Relaxed structures: CaZrIr4Si4

In CaZrIr4Si4, one Si atom in 16 (site 2 of 2) was replaced by Al, Ge or Bi. All runs used one cell of 40 atoms, in which the atoms and the lattice relaxed.

CaZrIr4Si4 (P4/mmm), relaxed in r2SCAN+SOC:
{"group": "P4/mmm", "cell": {"a": 4.022, "c": 9.897}, "sites": [["Ca", "1a", 0, 0, 0], ["Ir", "4i", 0, 0.5, 0.256], ["Si", "2g", 0, 0, 0.3827], ["Si", "2h", 0.5, 0.5, 0.1249], ["Zr", "1d", 0.5, 0.5, 0.5]]}

Al substituting for Si (site 2 of 2) in CaZrIr4Si4 (P4/mmm), 1 in 16, relaxed in r2SCAN:
{"group": "I4mm", "cell": {"a": 8.066, "c": 19.832}, "sites": [["Al", "2a", 0, 0, 0.1877], ["Ca", "8c", 0.2495, 0.2495, 0.75], ["Ir", "8d", 0, 0.2491, 0.6221], ["Ir", "8d", 0, 0.25, 0.8781], ["Ir", "8d", 0, 0.2508, 0.3792], ["Ir", "8d", 0, 0.2536, 0.1194], ["Si", "2a", 0, 0, 0.3149], ["Si", "2a", 0, 0, 0.6875], ["Si", "2a", 0, 0, 0.8127], ["Si", "4b", 0, 0.5, 0.1868], ["Si", "4b", 0, 0.5, 0.3128], ["Si", "8c", 0.249, 0.249, 0.5588], ["Si", "8c", 0.2494, 0.2494, 0.9415], ["Zr", "2a", 0, 0, 0.0014], ["Zr", "2a", 0, 0, 0.5], ["Zr", "4b", 0, 0.5, 0.0001]]}

Al substituting for Si (site 2 of 2) in CaZrIr4Si4 (P4/mmm), 1 in 16, relaxed in PBEsol:
{"group": "I4mm", "cell": {"a": 8.022, "c": 19.801}, "sites": [["Al", "2a", 0, 0, 0.1887], ["Ca", "8c", 0.2494, 0.2494, 0.75], ["Ir", "8d", 0, 0.2491, 0.6223], ["Ir", "8d", 0, 0.25, 0.8779], ["Ir", "8d", 0, 0.251, 0.3791], ["Ir", "8d", 0, 0.2533, 0.1195], ["Si", "2a", 0, 0, 0.3147], ["Si", "2a", 0, 0, 0.6881], ["Si", "2a", 0, 0, 0.8122], ["Si", "4b", 0, 0.5, 0.1873], ["Si", "4b", 0, 0.5, 0.3121], ["Si", "8c", 0.2488, 0.2488, 0.5585], ["Si", "8c", 0.2493, 0.2493, 0.9417], ["Zr", "2a", 0, 0, 0.0011], ["Zr", "2a", 0, 0, 0.4999], ["Zr", "4b", 0, 0.5, 0.0003]]}

Al substituting for Si (site 2 of 2) in CaZrIr4Si4 (P4/mmm), 1 in 16, relaxed in r2SCAN+SOC:
{"group": "I4mm", "cell": {"a": 8.061, "c": 19.833}, "sites": [["Al", "2a", 0, 0, 0.1878], ["Ca", "8c", 0.2495, 0.2495, 0.75], ["Ir", "8d", 0, 0.2491, 0.6221], ["Ir", "8d", 0, 0.25, 0.8781], ["Ir", "8d", 0, 0.2509, 0.3792], ["Ir", "8d", 0, 0.2536, 0.1194], ["Si", "2a", 0, 0, 0.3149], ["Si", "2a", 0, 0, 0.6876], ["Si", "2a", 0, 0, 0.8126], ["Si", "4b", 0, 0.5, 0.1869], ["Si", "4b", 0, 0.5, 0.3126], ["Si", "8c", 0.249, 0.249, 0.5587], ["Si", "8c", 0.2494, 0.2494, 0.9415], ["Zr", "2a", 0, 0, 0.0014], ["Zr", "2a", 0, 0, 0.4999], ["Zr", "4b", 0, 0.5, 0.0002]]}

Ge substituting for Si (site 2 of 2) in CaZrIr4Si4 (P4/mmm), 1 in 16, relaxed in r2SCAN:
{"group": "I4mm", "cell": {"a": 8.056, "c": 19.841}, "sites": [["Ca", "8c", 0.2491, 0.2491, 0.75], ["Ge", "2a", 0, 0, 0.1917], ["Ir", "8d", 0, 0.2495, 0.622], ["Ir", "8d", 0, 0.2501, 0.8778], ["Ir", "8d", 0, 0.2512, 0.3786], ["Ir", "8d", 0, 0.2516, 0.1202], ["Si", "2a", 0, 0, 0.3162], ["Si", "2a", 0, 0, 0.6874], ["Si", "2a", 0, 0, 0.8127], ["Si", "4b", 0, 0.5, 0.1867], ["Si", "4b", 0, 0.5, 0.3122], ["Si", "8c", 0.2492, 0.2492, 0.5584], ["Si", "8c", 0.2495, 0.2495, 0.9413], ["Zr", "2a", 0, 0, 0.4997], ["Zr", "2a", 0, 0, 0.9996], ["Zr", "4b", 0, 0.5, 0.0008]]}

Ge substituting for Si (site 2 of 2) in CaZrIr4Si4 (P4/mmm), 1 in 16, relaxed in PBEsol:
{"group": "I4mm", "cell": {"a": 8.014, "c": 19.808}, "sites": [["Ca", "8c", 0.2491, 0.2491, 0.75], ["Ge", "2a", 0, 0, 0.1923], ["Ir", "8d", 0, 0.2495, 0.6221], ["Ir", "8d", 0, 0.2502, 0.8777], ["Ir", "8d", 0, 0.2513, 0.3785], ["Ir", "8d", 0, 0.2514, 0.1204], ["Si", "2a", 0, 0, 0.3158], ["Si", "2a", 0, 0, 0.6879], ["Si", "2a", 0, 0, 0.8122], ["Si", "4b", 0, 0.5, 0.1872], ["Si", "4b", 0, 0.5, 0.3116], ["Si", "8c", 0.2492, 0.2492, 0.5581], ["Si", "8c", 0.2494, 0.2494, 0.9416], ["Zr", "2a", 0, 0, 0.4997], ["Zr", "2a", 0, 0, 0.9994], ["Zr", "4b", 0, 0.5, 0.0007]]}

Ge substituting for Si (site 2 of 2) in CaZrIr4Si4 (P4/mmm), 1 in 16, relaxed in r2SCAN+SOC:
{"group": "I4mm", "cell": {"a": 8.052, "c": 19.842}, "sites": [["Ca", "8c", 0.2491, 0.2491, 0.75], ["Ge", "2a", 0, 0, 0.1918], ["Ir", "8d", 0, 0.2495, 0.622], ["Ir", "8d", 0, 0.2502, 0.8779], ["Ir", "8d", 0, 0.2512, 0.3786], ["Ir", "8d", 0, 0.2515, 0.1202], ["Si", "2a", 0, 0, 0.3162], ["Si", "2a", 0, 0, 0.6875], ["Si", "2a", 0, 0, 0.8126], ["Si", "4b", 0, 0.5, 0.1868], ["Si", "4b", 0, 0.5, 0.3121], ["Si", "8c", 0.2492, 0.2492, 0.5584], ["Si", "8c", 0.2495, 0.2495, 0.9414], ["Zr", "2a", 0, 0, 0.4996], ["Zr", "2a", 0, 0, 0.9994], ["Zr", "4b", 0, 0.5, 0.0008]]}

Bi substituting for Si (site 2 of 2) in CaZrIr4Si4 (P4/mmm), 1 in 16, relaxed in r2SCAN:
{"group": "I4mm", "cell": {"a": 8.086, "c": 20.092}, "sites": [["Bi", "2a", 0, 0, 0.1979], ["Ca", "8c", 0.2422, 0.2422, 0.7516], ["Ir", "8d", 0, 0.249, 0.6224], ["Ir", "8d", 0, 0.2503, 0.8777], ["Ir", "8d", 0, 0.2551, 0.3805], ["Ir", "8d", 0, 0.2563, 0.1141], ["Si", "2a", 0, 0, 0.328], ["Si", "2a", 0, 0, 0.6867], ["Si", "2a", 0, 0, 0.814], ["Si", "4b", 0, 0.5, 0.1849], ["Si", "4b", 0, 0.5, 0.312], ["Si", "8c", 0.245, 0.245, 0.557], ["Si", "8c", 0.2481, 0.2481, 0.9414], ["Zr", "2a", 0, 0, 0.499], ["Zr", "2a", 0, 0, 0.9994], ["Zr", "4b", 0, 0.5, 0.0012]]}

Bi substituting for Si (site 2 of 2) in CaZrIr4Si4 (P4/mmm), 1 in 16, relaxed in PBEsol:
{"group": "I4mm", "cell": {"a": 8.041, "c": 20.053}, "sites": [["Bi", "2a", 0, 0, 0.1985], ["Ca", "8c", 0.2421, 0.2421, 0.7516], ["Ir", "8d", 0, 0.2491, 0.6225], ["Ir", "8d", 0, 0.2502, 0.8774], ["Ir", "8d", 0, 0.2555, 0.3805], ["Ir", "8d", 0, 0.2561, 0.1144], ["Si", "2a", 0, 0, 0.3278], ["Si", "2a", 0, 0, 0.6873], ["Si", "2a", 0, 0, 0.8131], ["Si", "4b", 0, 0.5, 0.1857], ["Si", "4b", 0, 0.5, 0.3112], ["Si", "8c", 0.245, 0.245, 0.5567], ["Si", "8c", 0.2478, 0.2478, 0.9417], ["Zr", "2a", 0, 0, 0.4993], ["Zr", "2a", 0, 0, 0.9992], ["Zr", "4b", 0, 0.5, 0.001]]}

Bi substituting for Si (site 2 of 2) in CaZrIr4Si4 (P4/mmm), 1 in 16, relaxed in r2SCAN+SOC:
{"group": "I4mm", "cell": {"a": 8.08, "c": 20.092}, "sites": [["Bi", "2a", 0, 0, 0.1983], ["Ca", "8c", 0.2423, 0.2423, 0.7516], ["Ir", "8d", 0, 0.249, 0.6223], ["Ir", "8d", 0, 0.2504, 0.8777], ["Ir", "8d", 0, 0.2552, 0.3805], ["Ir", "8d", 0, 0.2563, 0.114], ["Si", "2a", 0, 0, 0.3281], ["Si", "2a", 0, 0, 0.6869], ["Si", "2a", 0, 0, 0.8138], ["Si", "4b", 0, 0.5, 0.1851], ["Si", "4b", 0, 0.5, 0.3117], ["Si", "8c", 0.245, 0.245, 0.5569], ["Si", "8c", 0.2482, 0.2482, 0.9415], ["Zr", "2a", 0, 0, 0.4991], ["Zr", "2a", 0, 0, 0.9991], ["Zr", "4b", 0, 0.5, 0.0014]]}
